Relaxed structures: P63mc AlN(11-20) on R-3c CaCO3(10-14)

3 cells of AlN(11-20) on 2 of CaCO3(10-14), with [0001] along [1-210]; the film is strained by +0.7% and −0.2% in the plane and +0.0% along its normal. The learned potential PET-MAD placed the film on the substrate, for up to three pairs of terminations. DFT then relaxed up to 6 Å on each side of the interface, with the rest of the substrate held and the rest of the film rigid, and the same atoms of each slab alone.

The interface (72 Al, 24 C, 24 Ca, 72 N and 72 O atoms), relaxed in r2SCAN+rVV10:
264
Lattice="5.0064 0 0 0 16.0887 0 0 0 50.4" pbc="T T F"
O 4.182 1.812 7.617
O 0.812 5.827 7.624
O 4.182 9.857 7.617
O 0.812 13.871 7.624
O 1.251 2.42 8.196
O 3.743 6.442 8.197
O 1.251 10.464 8.196
O 3.743 14.487 8.197
C 4.97 2.534 8.293
C 0.024 6.555 8.293
C 4.97 10.579 8.293
C 0.024 14.6 8.293
Ca 2.519 0.426 8.371
Ca 2.481 4.445 8.373
Ca 2.519 8.471 8.371
Ca 2.481 12.489 8.373
O 4.492 3.443 9.096
O 0.503 7.471 9.089
O 4.492 11.488 9.096
O 0.503 15.515 9.089
O 3.112 0.83 10.567
O 1.89 4.855 10.566
O 3.112 8.874 10.567
O 1.89 12.899 10.566
C 2.493 1.647 11.346
Ca 4.998 3.685 11.343
C 2.508 5.67 11.347
Ca 0.004 7.705 11.342
C 2.493 9.692 11.346
Ca 4.998 11.729 11.343
C 2.508 13.714 11.347
Ca 0.004 15.749 11.342
O 1.21 1.677 11.354
O 3.791 5.7 11.356
O 1.21 9.722 11.354
O 3.791 13.744 11.356
O 3.162 2.425 12.118
O 1.838 6.445 12.12
O 3.162 10.469 12.118
O 1.838 14.49 12.12
O 0.645 3.927 13.591
O 4.361 7.949 13.591
O 0.645 11.971 13.591
O 4.361 15.993 13.591
C 0 0.708 14.368
O 1.291 0.708 14.368
Ca 2.503 2.719 14.368
C 0 4.73 14.368
O 3.716 4.73 14.368
Ca 2.503 6.741 14.368
C 0 8.752 14.368
O 1.291 8.752 14.368
Ca 2.503 10.764 14.368
C 0 12.775 14.368
O 3.716 12.775 14.368
Ca 2.503 14.786 14.368
O 4.361 1.512 15.145
O 0.645 5.534 15.145
O 4.361 9.556 15.145
O 0.645 13.578 15.145
O 1.858 3.021 16.606
O 3.149 7.043 16.606
O 1.858 11.065 16.606
O 3.149 15.087 16.606
Ca 0 1.813 17.383
C 2.503 3.824 17.383
O 3.794 3.824 17.383
Ca 0 5.835 17.383
O 1.212 7.846 17.383
C 2.503 7.846 17.383
Ca 0 9.857 17.383
C 2.503 11.868 17.383
O 3.794 11.868 17.383
Ca 0 13.879 17.383
O 1.212 15.89 17.383
C 2.503 15.89 17.383
O 3.149 0.605 18.16
O 1.858 4.627 18.16
O 3.149 8.649 18.16
O 1.858 12.672 18.16
O 0.697 2.119 19.587
O 0.637 10.153 19.557
O 4.355 14.316 19.65
O 4.137 6.052 19.671
O 1.12 6.839 20.241
Ca 2.356 8.808 20.273
O 3.646 10.795 20.31
C 4.925 10.918 20.291
Ca 2.568 0.842 20.402
O 3.763 2.874 20.409
C 4.846 6.887 20.356
O 1.376 14.871 20.431
C 0.093 15.04 20.401
C 0.035 2.771 20.477
Ca 2.353 4.802 20.472
Ca 2.573 12.882 20.5
O 0.479 11.821 21.015
O 4.282 7.76 21.112
O 4.598 15.963 21.147
O 0.691 3.325 21.441
O 2.141 9.128 22.526
O 3.76 13.574 22.524
O 2.213 5.871 22.667
O 2.506 0.931 22.757
O 0.002 5.748 22.864
O 2.415 11.293 22.991
C 1.128 6.242 23.192
C 2.669 10.081 23.159
Ca 0.051 11.801 23.286
O 1.706 13.776 23.374
C 2.956 14.019 23.417
Ca 0.442 15.661 23.412
C 2.23 1.929 23.488
O 2.818 3.04 23.488
Ca 3.622 7.501 23.487
Ca 0.004 3.675 23.679
O 1.133 7.181 24.125
O 3.637 9.772 24.053
O 1.095 1.811 24.199
O 3.5 14.782 24.317
N 1.162 4.822 25.741
N 3.731 6.626 25.742
N 3.768 1.292 25.798
Al 0.565 6.566 25.806
N 1.32 10.348 25.768
Al 3.15 10.415 25.774
N 3.879 12.106 25.779
N 1.217 15.626 25.806
Al 0.575 1.225 25.927
Al 3.044 15.689 25.856
Al 2.93 5.026 26.027
Al 0.601 11.922 26.184
N 1.241 7.562 27.248
Al 3.151 7.601 27.246
Al 0.679 9.362 27.228
N 3.772 9.375 27.238
N 1.231 2.225 27.348
Al 3.13 2.181 27.278
Al 0.599 3.975 27.307
N 3.706 3.991 27.324
Al 3.195 12.982 27.296
N 3.744 14.75 27.341
Al 0.633 14.764 27.311
N 1.305 12.997 27.431
Al 0.633 6.697 28.847
N 3.729 6.704 28.837
N 1.253 10.244 28.844
Al 3.167 10.26 28.837
Al 0.628 1.327 28.897
N 3.733 1.34 28.886
N 1.221 4.904 28.856
Al 3.126 4.906 28.896
Al 0.666 12.047 28.943
N 3.772 12.049 28.871
N 1.236 15.638 28.895
Al 3.139 15.636 28.884
N 1.235 2.233 30.434
Al 3.136 2.222 30.424
Al 0.636 4.014 30.423
N 3.74 4.017 30.424
N 1.239 7.576 30.405
Al 3.146 7.587 30.41
Al 0.648 9.369 30.41
N 3.748 9.374 30.406
Al 3.156 12.949 30.421
Al 0.642 14.74 30.427
N 3.747 14.734 30.43
N 1.256 12.951 30.452
Al 0.641 1.328 31.974
N 3.744 1.331 31.974
N 1.241 4.902 31.973
Al 3.145 4.906 31.974
Al 0.641 6.691 31.974
N 3.744 6.694 31.974
N 1.241 10.265 31.973
Al 3.145 10.269 31.974
Al 0.641 12.053 31.974
N 3.744 12.057 31.974
N 1.241 15.628 31.973
Al 3.145 15.632 31.974
N 1.241 2.221 33.524
Al 3.145 2.224 33.525
Al 0.641 4.009 33.524
N 3.744 4.013 33.525
N 1.241 7.584 33.524
Al 3.145 7.587 33.525
Al 0.641 9.372 33.524
N 3.744 9.376 33.525
N 1.241 12.947 33.524
Al 3.145 12.95 33.525
Al 0.641 14.735 33.524
N 3.744 14.739 33.525
Al 0.641 1.328 35.075
N 3.744 1.331 35.076
N 1.241 4.902 35.075
Al 3.145 4.906 35.075
Al 0.641 6.691 35.075
N 3.744 6.694 35.076
N 1.241 10.265 35.075
Al 3.145 10.269 35.075
Al 0.641 12.053 35.075
N 3.744 12.057 35.076
N 1.241 15.628 35.075
Al 3.145 15.632 35.075
N 1.241 2.221 36.625
Al 3.145 2.224 36.626
Al 0.641 4.009 36.626
N 3.744 4.013 36.626
N 1.241 7.584 36.625
Al 3.145 7.587 36.626
Al 0.641 9.372 36.626
N 3.744 9.376 36.626
N 1.241 12.947 36.625
Al 3.145 12.95 36.626
Al 0.641 14.735 36.626
N 3.744 14.739 36.626
Al 0.64 1.326 38.171
N 3.746 1.33 38.172
N 1.242 4.903 38.172
Al 3.144 4.908 38.171
Al 0.64 6.689 38.171
N 3.746 6.693 38.172
N 1.242 10.266 38.172
Al 3.144 10.271 38.171
Al 0.64 12.052 38.171
N 3.746 12.056 38.172
N 1.242 15.629 38.172
Al 3.144 15.633 38.171
N 1.239 2.213 39.723
Al 3.145 2.228 39.704
Al 0.64 4.006 39.704
N 3.741 4.02 39.723
N 1.239 7.576 39.723
Al 3.145 7.59 39.704
Al 0.64 9.368 39.704
N 3.741 9.383 39.723
N 1.239 12.939 39.723
Al 3.145 12.953 39.704
Al 0.64 14.731 39.704
N 3.741 14.746 39.723
Al 0.65 1.317 41.315
N 3.755 1.329 41.278
N 1.252 4.904 41.278
Al 3.154 4.918 41.314
Al 0.65 6.679 41.315
N 3.755 6.692 41.278
N 1.252 10.267 41.278
Al 3.154 10.281 41.314
Al 0.65 12.042 41.315
N 3.755 12.055 41.278
N 1.252 15.63 41.278
Al 3.154 15.644 41.314
Al 3.05 2.387 42.623
Al 0.546 3.847 42.623
Al 3.05 7.75 42.623
Al 0.546 9.21 42.623
Al 3.05 13.113 42.623
Al 0.546 14.572 42.623
N 1.286 2.226 42.791
N 3.789 4.007 42.791
N 1.286 7.589 42.791
N 3.789 9.37 42.791
N 1.286 12.951 42.791
N 3.789 14.733 42.791

The strained slab of P63mc AlN(11-20) alone (72 Al and 72 N atoms), relaxed in r2SCAN+rVV10:
144
Lattice="5.0064 0 0 0 16.0887 0 0 0 30.24" pbc="T T F"
N 3.783 1.316 6.611
N 1.28 4.894 6.611
N 3.783 6.679 6.611
N 1.28 10.257 6.611
N 3.783 12.042 6.611
N 1.28 15.62 6.611
Al 0.544 1.157 6.78
Al 3.048 5.053 6.78
Al 0.544 6.52 6.78
Al 3.048 10.416 6.78
Al 0.544 11.883 6.78
Al 3.048 15.778 6.78
N 1.25 2.21 8.136
Al 3.152 2.223 8.095
Al 0.649 3.986 8.095
N 3.753 4 8.136
N 1.25 7.573 8.136
Al 3.152 7.586 8.095
Al 0.649 9.349 8.095
N 3.753 9.363 8.136
N 1.25 12.935 8.136
Al 3.152 12.949 8.095
Al 0.649 14.712 8.095
N 3.754 14.726 8.136
Al 0.639 1.313 9.705
N 3.739 1.327 9.69
N 1.236 4.883 9.69
Al 3.142 4.897 9.705
Al 0.639 6.676 9.705
N 3.739 6.69 9.69
N 1.236 10.245 9.69
Al 3.142 10.26 9.705
Al 0.638 12.039 9.705
N 3.739 12.053 9.69
N 1.235 15.608 9.69
Al 3.142 15.623 9.705
N 1.24 2.21 11.246
Al 3.142 2.212 11.241
Al 0.639 3.998 11.241
N 3.743 4 11.246
N 1.239 7.572 11.246
Al 3.142 7.575 11.241
Al 0.639 9.361 11.241
N 3.743 9.363 11.246
N 1.24 12.935 11.246
Al 3.142 12.938 11.241
Al 0.639 14.723 11.241
N 3.743 14.726 11.246
Al 0.638 1.316 12.794
N 3.741 1.32 12.795
N 1.239 4.89 12.794
Al 3.142 4.894 12.795
Al 0.638 6.679 12.794
N 3.741 6.683 12.795
N 1.239 10.253 12.794
Al 3.142 10.257 12.795
Al 0.638 12.042 12.794
N 3.741 12.045 12.795
N 1.239 15.616 12.794
Al 3.142 15.62 12.795
N 1.239 2.209 14.345
Al 3.142 2.213 14.345
Al 0.638 3.997 14.345
N 3.741 4.001 14.346
N 1.239 7.572 14.345
Al 3.142 7.575 14.345
Al 0.638 9.36 14.345
N 3.741 9.364 14.346
N 1.239 12.935 14.345
Al 3.142 12.938 14.345
Al 0.638 14.723 14.345
N 3.741 14.727 14.346
Al 0.638 1.316 15.896
N 3.741 1.32 15.896
N 1.239 4.89 15.895
Al 3.142 4.894 15.896
Al 0.638 6.679 15.896
N 3.741 6.683 15.896
N 1.239 10.253 15.895
Al 3.142 10.257 15.896
Al 0.638 12.042 15.896
N 3.741 12.045 15.896
N 1.239 15.616 15.895
Al 3.142 15.62 15.896
N 1.239 2.209 17.446
Al 3.142 2.213 17.446
Al 0.638 3.997 17.446
N 3.741 4.001 17.447
N 1.239 7.572 17.446
Al 3.142 7.575 17.446
Al 0.638 9.36 17.446
N 3.741 9.364 17.447
N 1.239 12.935 17.446
Al 3.142 12.938 17.446
Al 0.638 14.723 17.446
N 3.741 14.727 17.447
Al 0.638 1.315 18.992
N 3.743 1.318 18.993
N 1.24 4.892 18.993
Al 3.141 4.896 18.991
Al 0.638 6.677 18.992
N 3.743 6.681 18.993
N 1.24 10.255 18.993
Al 3.141 10.259 18.991
Al 0.638 12.04 18.992
N 3.743 12.044 18.993
N 1.24 15.617 18.993
Al 3.141 15.622 18.991
N 1.236 2.201 20.544
Al 3.142 2.216 20.524
Al 0.638 3.994 20.525
N 3.738 4.008 20.544
N 1.236 7.564 20.544
Al 3.142 7.579 20.524
Al 0.638 9.357 20.525
N 3.738 9.371 20.544
N 1.236 12.927 20.544
Al 3.142 12.942 20.524
Al 0.638 14.72 20.525
N 3.738 14.734 20.544
Al 0.647 1.305 22.136
N 3.752 1.317 22.099
N 1.249 4.892 22.099
Al 3.151 4.906 22.134
Al 0.647 6.668 22.136
N 3.752 6.68 22.099
N 1.249 10.255 22.099
Al 3.151 10.269 22.134
Al 0.647 12.031 22.136
N 3.752 12.043 22.099
N 1.249 15.618 22.099
Al 3.151 15.632 22.134
Al 3.047 2.375 23.444
Al 0.543 3.835 23.444
Al 3.047 7.738 23.444
Al 0.543 9.198 23.444
Al 3.047 13.101 23.444
Al 0.543 14.561 23.444
N 1.284 2.214 23.612
N 3.786 3.996 23.611
N 1.284 7.577 23.612
N 3.786 9.358 23.611
N 1.284 12.94 23.612
N 3.786 14.721 23.611
